Relaxed structures: P-31m BaSb2O6(11-20) on I4/mmm Ba2ZrO4(001)

2 cells of BaSb2O6(11-20) on 6 of Ba2ZrO4(001), with [0001] along [1-10]; the film is strained by +2.7% and −3.6% in the plane and +1.1% along its normal. The learned potential PET-MAD placed the film on the substrate, for up to three pairs of terminations. DFT then relaxed up to 6 Å on each side of the interface, with the rest of the substrate held and the rest of the film rigid, and the same atoms of each slab alone.

The interface (50 Ba, 156 O, 28 Sb and 18 Zr atoms), relaxed in r2SCAN+rVV10:
252
Lattice="4.1816 4.1816 0 -12.5449 12.5449 0 0 0 51.2" pbc="T T F"
O -0.012 4.186 6.745
O 4.17 4.186 6.745
O -4.193 8.367 6.745
O -0.012 8.367 6.745
O -8.375 12.549 6.745
O -4.193 12.549 6.745
Ba -2.087 2.093 6.863
Ba 2.094 2.093 6.863
Ba -6.269 6.275 6.863
Ba -2.087 6.275 6.863
Ba -10.451 10.457 6.863
Ba -6.269 10.457 6.863
Zr -0.003 0.002 8.809
O -0.007 2.093 8.815
Zr -4.185 4.184 8.809
O -2.095 4.179 8.813
Zr -0.003 4.184 8.809
O 2.086 4.179 8.813
O -4.188 6.275 8.815
O -0.007 6.275 8.815
Zr -8.366 8.366 8.809
O -6.277 8.36 8.813
Zr -4.185 8.366 8.809
O -2.096 8.36 8.813
O -8.37 10.456 8.815
O -4.188 10.457 8.815
O -10.459 12.542 8.813
Zr -8.366 12.547 8.809
O -6.277 12.542 8.813
O -8.37 14.638 8.815
Ba 2.088 2.091 10.818
Ba -2.094 6.273 10.818
Ba 2.088 6.273 10.818
Ba -6.276 10.454 10.818
Ba -2.094 10.454 10.818
Ba -6.276 14.636 10.818
O -0.005 0.008 10.96
O -4.187 4.19 10.96
O -0.005 4.19 10.96
O -8.369 8.371 10.96
O -4.187 8.371 10.96
O -8.369 12.553 10.96
O -2.091 2.091 13.423
O 2.091 2.091 13.423
O -6.272 6.272 13.423
O -2.091 6.272 13.423
O -10.454 10.454 13.423
O -6.272 10.454 13.423
Ba 0 0 13.559
Ba -4.182 4.182 13.559
Ba 0 4.182 13.559
Ba -8.363 8.363 13.559
Ba -4.182 8.363 13.559
Ba -8.363 12.545 13.559
Zr -2.091 2.091 15.541
O 0 2.091 15.541
Zr 2.091 2.091 15.541
O -2.091 4.182 15.541
O 2.091 4.182 15.541
Zr -6.272 6.272 15.541
O -4.182 6.272 15.541
Zr -2.091 6.272 15.541
O 0 6.272 15.541
O -6.272 8.363 15.541
O -2.091 8.363 15.541
Zr -10.454 10.454 15.541
O -8.363 10.454 15.541
Zr -6.272 10.454 15.541
O -4.182 10.454 15.541
O -10.454 12.545 15.541
O -6.272 12.545 15.541
O -8.363 14.636 15.541
Ba 0 0 17.524
Ba -4.182 4.182 17.524
Ba 0 4.182 17.524
Ba -8.363 8.363 17.524
Ba -4.182 8.363 17.524
Ba -8.363 12.545 17.524
O -2.091 2.091 17.66
O 2.091 2.091 17.66
O -6.272 6.272 17.66
O -2.091 6.272 17.66
O -10.454 10.454 17.66
O -6.272 10.454 17.66
O -0.097 8.255 19.991
O 0.316 4.134 20.096
O -4.23 8.683 20.093
Ba 2.09 6.241 20.234
Ba -2.004 6.35 20.219
Ba -2.121 10.452 20.232
O -4.338 12.494 20.231
O -8.413 16.568 20.234
Ba -6.321 10.497 20.337
O -8.282 12.624 20.279
Ba -10.41 14.586 20.339
Ba -6.323 14.584 20.386
O -2.027 4.184 21.859
O -4.173 6.333 21.851
Zr -4.088 4.274 22.097
Zr 0.032 4.194 22.239
O 0.047 6.311 22.222
Zr -4.167 8.393 22.234
O -2.05 8.409 22.217
Zr -4.198 12.547 22.219
Zr -8.358 16.708 22.222
O 0.03 2.043 22.258
O -6.317 8.387 22.255
O -8.383 10.408 22.312
O -10.496 12.52 22.311
O 2.142 4.202 22.529
O -4.158 10.502 22.528
Zr -8.41 12.496 22.547
O -6.255 12.528 22.603
O -8.378 14.65 22.604
O -3.86 4.506 24.079
Ba -2.154 2.317 24.166
O -0.351 4.132 24.185
Ba -6.048 6.211 24.167
Ba -1.905 6.46 24.219
O -4.227 8.009 24.18
Ba -6.128 10.323 24.547
O -8.636 12.267 24.506
Ba 1.962 2.23 24.551
Ba -6.377 14.529 24.585
O 0.258 0.381 25.169
O -7.967 8.611 25.171
O 0.198 6.323 26.313
O -2.038 8.549 26.314
O -6.204 12.419 26.296
O -8.486 14.694 26.3
O 1.941 4.035 26.696
O -4.321 10.296 26.695
Sb -4.432 12.327 26.965
Sb -8.573 16.466 26.965
Sb 1.612 5.828 27.42
Sb -2.529 9.964 27.42
Ba -8.484 12.413 27.392
O -0.623 1.667 27.535
O -6.689 7.729 27.541
Ba -2.26 6.093 27.751
O -8.469 9.809 28.118
O -11.089 12.43 28.116
O -2.399 3.473 28.301
O -4.882 5.952 28.3
O -5.153 11.727 28.856
O -9.174 15.752 28.858
O 0.822 5.356 29.124
O -2.999 9.176 29.126
O -7.16 13.741 29.215
O -0.939 7.416 29.424
Ba 0.936 2.765 29.709
Ba -5.591 9.292 29.71
Sb -5.294 13.426 29.817
Sb -7.474 15.608 29.817
Sb 0.93 7.165 30.001
Sb -1.189 9.285 30.002
O -9.726 11.175 30.326
O -3.442 4.912 30.46
O -1.556 2.856 30.967
O -5.501 6.801 30.966
O -7.848 9.191 30.971
O -11.708 13.053 30.972
O -6.011 12.549 31.511
O -8.344 14.889 31.512
O 0.221 6.344 31.647
O -2.005 8.576 31.649
O 2.18 4.261 31.964
O -4.092 10.533 31.964
Ba -2.248 6.104 32.604
Sb 1.916 6.123 32.606
Sb -2.233 10.272 32.606
Ba -8.52 12.376 32.604
Sb -4.356 12.396 32.606
Sb -8.505 16.544 32.606
O -0.407 1.681 33.246
O -6.679 7.954 33.246
O -2.366 3.632 33.645
O -4.729 6.007 33.65
O -8.639 9.905 33.645
O -11.001 12.279 33.65
O -2.907 9.349 34.25
O -9.179 15.621 34.25
O 1.005 5.444 34.254
O -5.268 11.716 34.254
O -0.956 7.397 34.65
O -7.228 13.669 34.65
Ba 0.889 2.967 35.29
Sb 0.903 7.136 35.292
Ba -5.384 9.24 35.29
Sb -1.22 9.259 35.292
Sb -5.369 13.408 35.292
Sb -7.492 15.532 35.292
O -3.543 4.817 35.932
O -9.815 11.09 35.932
O -1.592 2.87 36.336
O -5.503 6.769 36.331
O -7.865 9.143 36.336
O -11.775 13.041 36.331
O 0.229 6.213 36.936
O -2.131 8.58 36.94
O -6.043 12.485 36.936
O -8.404 14.852 36.94
O 2.18 4.261 37.336
O -4.092 10.533 37.336
Ba -2.248 6.104 37.976
Sb 1.916 6.123 37.978
Sb -2.233 10.272 37.978
Ba -8.52 12.376 37.976
Sb -4.356 12.396 37.978
Sb -8.505 16.544 37.978
O -0.407 1.681 38.618
O -6.679 7.954 38.618
O -2.366 3.632 39.017
O -4.729 6.007 39.022
O -8.639 9.905 39.017
O -11.001 12.279 39.022
O 0.984 5.444 39.625
O -2.914 9.346 39.626
O -5.288 11.717 39.625
O -9.186 15.618 39.626
O -0.997 7.364 40.125
O -7.27 13.636 40.125
Sb 0.903 7.125 40.669
Sb -1.234 9.265 40.67
Sb -5.369 13.398 40.669
Sb -7.506 15.538 40.67
Ba 1.032 3.118 40.947
Ba -5.24 9.39 40.947
O -3.559 4.801 41.332
O -9.832 11.073 41.332
O -1.513 2.965 41.579
O -5.396 6.848 41.582
O -7.785 9.238 41.579
O -11.669 13.12 41.582
O 0.429 6.139 42.358
O -2.221 8.79 42.359
O -5.844 12.412 42.358
O -8.493 15.062 42.359
Sb -1.988 2.242 43.35
O 2.343 4.431 43.367
Ba -2.341 6.019 43.357
Sb -6.119 6.372 43.352
Sb -8.26 8.514 43.35
O -3.929 10.704 43.367
Ba -8.613 12.292 43.357
Sb -12.392 12.645 43.352
O -0.042 2.047 43.697
O -6.314 8.319 43.697
O -2.434 3.656 44.444
O -4.704 5.924 44.443
O -8.706 9.928 44.444
O -10.977 12.197 44.443

The strained slab of P-31m BaSb2O6(11-20) alone (14 Ba, 84 O and 28 Sb atoms), relaxed in r2SCAN+rVV10:
126
Lattice="4.1816 4.1816 0 -12.5449 12.5449 0 0 0 32" pbc="T T F"
O 0.22 6.291 6.875
O -2.061 8.573 6.879
O -6.053 12.564 6.876
O -8.336 14.844 6.879
O 1.82 3.901 7.663
O -4.452 10.174 7.662
O -0.561 1.52 7.893
O -6.833 7.793 7.894
Sb 1.636 5.853 7.958
Ba -2.15 6.202 7.968
Sb -2.499 9.99 7.959
Sb -4.637 12.126 7.958
Ba -8.423 12.474 7.97
Sb -8.773 16.261 7.96
O -2.219 3.436 8.925
O -4.916 6.136 8.926
O -8.492 9.709 8.925
O -11.189 12.407 8.925
O 0.924 5.407 9.738
O -2.947 9.284 9.741
O -5.348 11.68 9.738
O -9.22 15.555 9.741
O -0.878 7.478 9.934
O -7.151 13.75 9.935
Ba 0.737 2.82 10.268
Ba -5.535 9.092 10.268
Sb 0.963 7.185 10.618
Sb -1.168 9.32 10.62
Sb -5.309 13.458 10.618
Sb -7.441 15.592 10.62
O -3.429 4.925 11.091
O -9.701 11.197 11.091
O -1.552 2.881 11.661
O -5.474 6.806 11.662
O -7.824 9.153 11.661
O -11.747 13.078 11.662
O 0.244 6.359 12.285
O -1.991 8.6 12.287
O -6.029 12.632 12.285
O -8.263 14.872 12.287
O 2.186 4.267 12.665
O -4.087 10.539 12.665
Ba -2.242 6.11 13.304
Sb 1.922 6.129 13.306
Sb -2.228 10.278 13.306
Ba -8.515 12.382 13.304
Sb -4.351 12.402 13.306
Sb -8.5 16.551 13.306
O -0.402 1.688 13.947
O -6.674 7.96 13.947
O -2.361 3.639 14.345
O -8.634 9.911 14.345
O -4.723 6.013 14.35
O -10.996 12.285 14.35
O 1.01 5.45 14.954
O -2.902 9.355 14.95
O -5.263 11.722 14.954
O -9.174 15.627 14.95
O -0.951 7.403 15.351
O -7.223 13.675 15.351
Ba 0.894 2.974 15.99
Sb 0.909 7.142 15.992
Ba -5.378 9.246 15.99
Sb -1.215 9.265 15.992
Sb -5.364 13.415 15.992
Sb -7.487 15.538 15.992
O -3.538 4.824 16.633
O -9.81 11.096 16.633
O -1.587 2.877 17.036
O -5.497 6.775 17.031
O -7.86 9.149 17.036
O -11.77 13.047 17.031
O 0.235 6.219 17.636
O -2.126 8.586 17.64
O -6.038 12.491 17.636
O -8.399 14.859 17.64
O 2.186 4.267 18.037
O -4.087 10.539 18.037
Ba -2.242 6.11 18.676
Sb 1.922 6.129 18.678
Sb -2.228 10.278 18.678
Ba -8.515 12.382 18.676
Sb -4.351 12.402 18.678
Sb -8.5 16.551 18.678
O -0.402 1.688 19.319
O -6.674 7.96 19.319
O -2.361 3.639 19.717
O -4.723 6.013 19.722
O -8.634 9.911 19.717
O -10.996 12.285 19.722
O 0.989 5.451 20.325
O -2.909 9.352 20.326
O -5.283 11.723 20.325
O -9.181 15.625 20.326
O -0.992 7.37 20.825
O -7.265 13.643 20.825
Sb 0.908 7.131 21.369
Sb -1.229 9.271 21.37
Sb -5.364 13.404 21.369
Sb -7.501 15.544 21.37
Ba 1.037 3.124 21.647
Ba -5.235 9.396 21.647
O -3.554 4.807 22.032
O -9.827 11.079 22.032
O -1.508 2.971 22.28
O -5.391 6.854 22.282
O -7.78 9.244 22.28
O -11.664 13.126 22.282
O 0.434 6.145 23.059
O -2.215 8.796 23.059
O -5.839 12.418 23.059
O -8.488 15.068 23.059
Sb -1.982 2.248 24.05
O 2.348 4.437 24.067
Ba -2.335 6.026 24.058
Sb -6.114 6.378 24.052
Sb -8.255 8.52 24.05
O -3.924 10.71 24.067
Ba -8.608 12.298 24.058
Sb -12.387 12.651 24.052
O -0.037 2.053 24.397
O -6.309 8.325 24.397
O -2.429 3.662 25.144
O -4.699 5.93 25.143
O -8.701 9.934 25.144
O -10.971 12.203 25.143
